Relaxed structures from a DFT study of an adlayer of NH on Cu(111)

They can include metastable forms and reference structures, such as a clean host or a free molecule. Learned potentials proposed many of the starting structures, and made any amorphous part.

A slab (Cu64H12N12), relaxed in rev-vdW-DF2 with the first 32 atoms held:
88
Lattice="10.2041 0 0 -5.102 8.837 0 0 0 22.5" pbc="T T F"
Cu 1.276 0.736 6
Cu 3.826 0.736 6
Cu 6.378 0.736 6
Cu 8.929 0.736 6
Cu 0 2.946 6
Cu 2.551 2.946 6
Cu 5.102 2.946 6
Cu 7.653 2.946 6
Cu -1.276 5.155 6
Cu 1.275 5.155 6
Cu 3.826 5.155 6
Cu 6.378 5.155 6
Cu -2.551 7.364 6
Cu 0 7.364 6
Cu 2.551 7.364 6
Cu 5.102 7.364 6
Cu 0 0 8.083
Cu 2.551 0 8.083
Cu 5.102 0 8.083
Cu 7.653 0 8.083
Cu -1.276 2.209 8.083
Cu 1.275 2.209 8.083
Cu 3.826 2.209 8.083
Cu 6.378 2.209 8.083
Cu -2.551 4.418 8.083
Cu 0 4.418 8.083
Cu 2.551 4.418 8.083
Cu 5.102 4.418 8.083
Cu -3.827 6.628 8.083
Cu -1.276 6.628 8.083
Cu 1.276 6.628 8.083
Cu 3.826 6.628 8.083
Cu -0.044 1.47 10.14
Cu 2.579 1.471 10.142
Cu 5.113 1.452 10.14
Cu 7.626 1.451 10.139
Cu 1.267 3.699 10.118
Cu 6.368 3.694 10.148
Cu -3.836 8.109 10.134
Cu -1.304 3.696 10.157
Cu 3.836 3.7 10.159
Cu -2.576 5.9 10.196
Cu -0.027 5.904 10.184
Cu 2.561 5.904 10.182
Cu 5.107 5.903 10.197
Cu -1.272 8.112 10.183
Cu 1.269 8.103 10.204
Cu 3.805 8.111 10.184
Cu 1.262 0.733 12.109
Cu 5.172 2.924 12.191
Cu 7.555 2.917 12.186
Cu 0.012 3.103 12.203
Cu 2.522 3.104 12.211
Cu 1.269 5.194 12.234
Cu -2.571 7.425 12.224
Cu 5.104 7.424 12.229
Cu 3.85 0.668 12.328
Cu 8.88 0.667 12.323
Cu -1.423 5.15 12.342
Cu 3.956 5.158 12.35
Cu -0.037 7.416 12.298
Cu 2.573 7.409 12.307
Cu 6.369 5.212 12.438
N 1.264 2.242 13.319
N -1.268 2.317 13.273
N 3.799 2.316 13.282
N -0.062 5.84 13.387
N 2.592 5.832 13.401
N 6.364 2.455 13.623
N -2.568 5.108 13.847
N -0.321 8.591 13.773
N 2.859 8.591 13.778
N 5.106 5.114 13.851
Cu 6.373 0.641 14.044
N -4.496 8.086 14.064
N -3.165 8.082 14.067
H -1.379 2.416 14.288
H 1.244 2.446 14.328
H 3.895 2.404 14.3
H 6.362 3.245 14.293
H -0.028 5.848 14.413
H 2.57 5.844 14.427
H -2.577 6.004 14.366
H 5.113 6.01 14.37
H 0.227 0.113 14.494
H 2.319 0.106 14.499
H -0.891 8.16 14.514
H 3.427 8.165 14.523

A slab (Cu64H12N12), relaxed in rev-vdW-DF2 with the first 32 atoms held:
88
Lattice="10.2041 0 0 -5.102 8.837 0 0 0 22.5" pbc="T T F"
Cu 1.276 0.736 6
Cu 3.826 0.736 6
Cu 6.378 0.736 6
Cu 8.929 0.736 6
Cu 0 2.946 6
Cu 2.551 2.946 6
Cu 5.102 2.946 6
Cu 7.653 2.946 6
Cu -1.276 5.155 6
Cu 1.275 5.155 6
Cu 3.826 5.155 6
Cu 6.378 5.155 6
Cu -2.551 7.364 6
Cu 0 7.364 6
Cu 2.551 7.364 6
Cu 5.102 7.364 6
Cu 0 0 8.083
Cu 2.551 0 8.083
Cu 5.102 0 8.083
Cu 7.653 0 8.083
Cu -1.276 2.209 8.083
Cu 1.275 2.209 8.083
Cu 3.826 2.209 8.083
Cu 6.378 2.209 8.083
Cu -2.551 4.418 8.083
Cu 0 4.418 8.083
Cu 2.551 4.418 8.083
Cu 5.102 4.418 8.083
Cu -3.827 6.628 8.083
Cu -1.276 6.628 8.083
Cu 1.276 6.628 8.083
Cu 3.826 6.628 8.083
Cu 7.652 1.456 10.137
Cu -1.264 3.671 10.113
Cu 6.361 3.701 10.138
Cu -2.589 5.896 10.133
Cu 0.026 5.905 10.136
Cu -3.827 8.092 10.143
Cu 3.81 8.094 10.141
Cu -0.003 1.475 10.176
Cu 2.539 1.485 10.164
Cu 5.097 1.474 10.183
Cu 1.266 3.683 10.18
Cu 3.828 3.702 10.185
Cu 2.563 5.892 10.185
Cu -1.27 8.101 10.189
Cu 1.242 8.116 10.209
Cu 5.064 5.869 10.268
Cu 7.741 3.005 12.12
Cu -1.283 5.073 12.076
Cu 5.151 3.054 12.241
Cu 1.226 5.117 12.248
Cu -2.6 7.274 12.239
Cu 2.612 7.346 12.225
Cu 5.104 7.321 12.214
Cu 3.862 0.716 12.295
Cu 1.25 0.814 12.266
Cu 6.305 0.77 12.337
Cu 8.945 0.83 12.257
Cu 2.483 2.943 12.256
Cu -0.016 2.954 12.319
Cu 6.402 5.157 12.297
Cu -0.078 7.42 12.421
Cu 3.893 5.254 12.741
N 7.675 0.014 13.397
N 3.853 2.281 13.376
N 6.549 2.413 13.397
N -1.387 6.332 13.418
N 1.317 6.621 13.405
N -2.598 8.79 13.384
N 5.099 8.83 13.392
N 2.39 4.333 13.517
N -0.267 3.218 14.3
N 6.061 5.158 14.285
H -0.019 0.206 14.398
H 6.508 2.248 14.409
H 3.797 2.3 14.402
H -1.585 6.483 14.413
H 1.423 6.556 14.424
H -2.644 8.82 14.411
H 2.676 8.809 14.418
H -0.519 4.219 14.471
H 2.163 4.173 14.507
N 4.831 5.512 14.525
H 6.416 4.395 14.894
N -0.397 2.429 15.283
H 4.415 5.005 15.333
H -0.724 2.949 16.126

A slab (Cu64H12N12), relaxed in rev-vdW-DF2 with the first 32 atoms held:
88
Lattice="10.2041 0 0 -5.102 8.837 0 0 0 22.5" pbc="T T F"
Cu 1.276 0.736 6
Cu 3.826 0.736 6
Cu 6.378 0.736 6
Cu 8.929 0.736 6
Cu 0 2.946 6
Cu 2.551 2.946 6
Cu 5.102 2.946 6
Cu 7.653 2.946 6
Cu -1.276 5.155 6
Cu 1.275 5.155 6
Cu 3.826 5.155 6
Cu 6.378 5.155 6
Cu -2.551 7.364 6
Cu 0 7.364 6
Cu 2.551 7.364 6
Cu 5.102 7.364 6
Cu 0 0 8.083
Cu 2.551 0 8.083
Cu 5.102 0 8.083
Cu 7.653 0 8.083
Cu -1.276 2.209 8.083
Cu 1.275 2.209 8.083
Cu 3.826 2.209 8.083
Cu 6.378 2.209 8.083
Cu -2.551 4.418 8.083
Cu 0 4.418 8.083
Cu 2.551 4.418 8.083
Cu 5.102 4.418 8.083
Cu -3.827 6.628 8.083
Cu -1.276 6.628 8.083
Cu 1.276 6.628 8.083
Cu 3.826 6.628 8.083
Cu -3.806 8.135 10.049
Cu -0.06 1.47 10.125
Cu -1.364 3.659 10.088
Cu -2.513 5.93 10.121
Cu -1.209 8.11 10.082
Cu 1.295 8.089 10.099
Cu 2.515 1.518 10.191
Cu 5.048 1.459 10.238
Cu 7.584 1.463 10.237
Cu 3.775 3.702 10.219
Cu 6.351 3.694 10.181
Cu 2.576 5.893 10.154
Cu 5.124 5.909 10.174
Cu 3.843 8.113 10.169
Cu 1.219 3.66 10.282
Cu 0.003 5.84 10.29
Cu -2.421 7.599 12.058
Cu 5.029 2.967 12.181
Cu 6.546 5.281 12.215
Cu 2.547 7.554 12.201
Cu 5.354 7.676 12.197
Cu 0.134 8.581 12.206
Cu 8.864 0.718 12.28
Cu -0.412 3.871 12.31
Cu 1.543 5.191 12.289
Cu 0.998 1.888 12.373
Cu 7.554 2.912 12.437
Cu 4.016 5.292 12.357
Cu 3.317 1.214 12.538
N 1.63 0.143 12.971
Cu -0.696 6.152 12.981
N -2.008 4.871 13.148
N 0.927 7.02 13.11
N -0.766 2.253 13.222
N 5.313 6.178 13.415
N 2.752 4.743 13.706
N 6.06 2.831 13.755
N 4.531 0.497 13.893
H 1.534 0.078 14
N 3.335 8.404 13.975
H 1.113 7.176 14.115
H -0.837 2.213 14.249
H -2.16 4.676 14.151
Cu 2.794 3.035 14.345
H 4.123 7.83 14.319
H 6.033 3.651 14.375
H 2.758 5.462 14.444
H 5.434 5.994 14.422
H -0.958 8.503 14.377
Cu 6.238 1.111 14.473
N 7.691 0.088 14.941
N 2.8 1.652 15.578
H 3.762 1.39 15.868
H 2.94 8.677 15.876
N 1.856 0.892 15.987
H 2.25 0.146 16.597

A slab (Cu64H14N14), relaxed in rev-vdW-DF2 with the first 32 atoms held:
92
Lattice="10.2041 0 0 -5.102 8.837 0 0 0 22.5" pbc="T T F"
Cu 1.276 0.736 6
Cu 3.826 0.736 6
Cu 6.378 0.736 6
Cu 8.929 0.736 6
Cu 0 2.946 6
Cu 2.551 2.946 6
Cu 5.102 2.946 6
Cu 7.653 2.946 6
Cu -1.276 5.155 6
Cu 1.275 5.155 6
Cu 3.826 5.155 6
Cu 6.378 5.155 6
Cu -2.551 7.364 6
Cu 0 7.364 6
Cu 2.551 7.364 6
Cu 5.102 7.364 6
Cu 0 0 8.083
Cu 2.551 0 8.083
Cu 5.102 0 8.083
Cu 7.653 0 8.083
Cu -1.276 2.209 8.083
Cu 1.275 2.209 8.083
Cu 3.826 2.209 8.083
Cu 6.378 2.209 8.083
Cu -2.551 4.418 8.083
Cu 0 4.418 8.083
Cu 2.551 4.418 8.083
Cu 5.102 4.418 8.083
Cu -3.827 6.628 8.083
Cu -1.276 6.628 8.083
Cu 1.276 6.628 8.083
Cu 3.826 6.628 8.083
Cu 7.654 1.485 10.149
Cu 1.269 3.7 10.146
Cu 3.835 3.671 10.139
Cu -0.004 5.888 10.149
Cu -1.295 8.109 10.146
Cu 1.274 8.096 10.143
Cu 3.801 8.1 10.148
Cu -0.014 1.48 10.161
Cu 2.547 1.472 10.176
Cu 5.069 1.485 10.186
Cu -1.281 3.684 10.151
Cu 6.388 3.691 10.169
Cu -2.593 5.917 10.221
Cu 2.533 5.9 10.169
Cu 5.118 5.888 10.156
Cu -3.833 8.107 10.177
Cu 3.781 5.17 12.141
Cu 6.457 0.684 12.183
Cu 1.191 0.789 12.248
Cu 2.633 2.939 12.208
Cu -1.207 5.117 12.21
Cu 0.057 7.325 12.189
Cu 5.135 7.311 12.196
Cu 8.874 0.637 12.291
Cu 7.812 2.865 12.311
Cu 0.055 3.045 12.281
Cu 5.057 2.959 12.313
Cu 3.803 0.822 12.383
Cu 1.299 5.2 12.41
Cu 2.535 7.312 12.398
Cu -2.651 7.386 12.396
Cu 6.331 5.221 12.499
N -0.181 1.583 13.408
N 6.45 2.129 13.353
N -2.412 4.373 13.422
N -1.203 6.576 13.357
N 0.117 8.79 13.35
N 2.409 0.14 13.467
N 1.409 3.654 13.47
N 4.863 4.483 13.492
N 3.917 7.991 13.495
N 2.029 6.195 13.829
H 2.832 5.731 14.291
H -0.003 1.494 14.415
H 6.418 2.097 14.38
H -2.272 4.331 14.44
H -1.089 6.551 14.378
H 0.225 8.726 14.37
H 2.442 0.071 14.492
H 1.2 3.73 14.47
H 4.817 4.141 14.462
H 3.643 8.143 14.472
H 6.141 5.853 15.133
H 5.656 7.819 15.072
H 2.896 2.467 15.566
N 3.934 2.426 15.725
N -3.758 7.632 15.743
N -3.454 6.423 15.777
N 4.33 1.311 16.112
H 3.549 0.619 16.235

A slab (Cu64H14N14), relaxed in rev-vdW-DF2 with the first 32 atoms held:
92
Lattice="10.2041 0 0 -5.102 8.837 0 0 0 22.5" pbc="T T F"
Cu 1.276 0.736 6
Cu 3.826 0.736 6
Cu 6.378 0.736 6
Cu 8.929 0.736 6
Cu 0 2.946 6
Cu 2.551 2.946 6
Cu 5.102 2.946 6
Cu 7.653 2.946 6
Cu -1.276 5.155 6
Cu 1.275 5.155 6
Cu 3.826 5.155 6
Cu 6.378 5.155 6
Cu -2.551 7.364 6
Cu 0 7.364 6
Cu 2.551 7.364 6
Cu 5.102 7.364 6
Cu 0 0 8.083
Cu 2.551 0 8.083
Cu 5.102 0 8.083
Cu 7.653 0 8.083
Cu -1.276 2.209 8.083
Cu 1.275 2.209 8.083
Cu 3.826 2.209 8.083
Cu 6.378 2.209 8.083
Cu -2.551 4.418 8.083
Cu 0 4.418 8.083
Cu 2.551 4.418 8.083
Cu 5.102 4.418 8.083
Cu -3.827 6.628 8.083
Cu -1.276 6.628 8.083
Cu 1.276 6.628 8.083
Cu 3.826 6.628 8.083
Cu -0.001 1.477 10.122
Cu 2.548 1.476 10.117
Cu 5.101 1.477 10.122
Cu 7.65 1.476 10.117
Cu -1.277 3.699 10.144
Cu 1.27 3.716 10.143
Cu 3.825 3.699 10.145
Cu 6.372 3.716 10.144
Cu -2.567 5.894 10.212
Cu -0.003 5.895 10.214
Cu 2.535 5.894 10.213
Cu 5.098 5.895 10.214
Cu -3.835 8.084 10.175
Cu -1.282 8.07 10.169
Cu 1.268 8.084 10.175
Cu 3.82 8.07 10.169
Cu 1.28 0.766 12.204
Cu 3.832 0.816 12.168
Cu 6.382 0.765 12.205
Cu 8.934 0.816 12.168
Cu -0.052 2.9 12.199
Cu 2.614 2.903 12.178
Cu 5.05 2.9 12.2
Cu 7.716 2.901 12.179
Cu -1.299 5.132 12.325
Cu 3.804 5.13 12.326
Cu 1.257 5.132 12.407
Cu 6.359 5.133 12.406
Cu -2.563 7.393 12.373
Cu 0.007 7.395 12.383
Cu 2.54 7.39 12.374
Cu 5.109 7.396 12.383
N 7.722 0.183 13.45
N 1.299 2.288 13.425
N 6.4 2.287 13.427
N -0.052 0.202 13.454
N 2.619 0.184 13.45
N 5.049 0.201 13.455
N -0.072 4.236 13.518
N 2.566 4.215 13.52
N 5.032 4.236 13.519
N 7.668 4.215 13.52
N -1.283 6.603 13.541
N 3.82 6.602 13.542
N -3.827 6.648 13.598
N 1.274 6.648 13.599
H 2.624 0.229 14.479
H 7.726 0.228 14.478
H -0.064 0.268 14.481
H 5.04 0.265 14.482
H 1.297 2.235 14.452
H 6.397 2.235 14.453
H -0.074 4.239 14.548
H 2.585 4.21 14.55
H 5.03 4.241 14.548
H 7.685 4.211 14.55
H -1.297 6.584 14.571
H 3.802 6.585 14.572
H -3.839 6.78 14.62
H 1.264 6.778 14.62
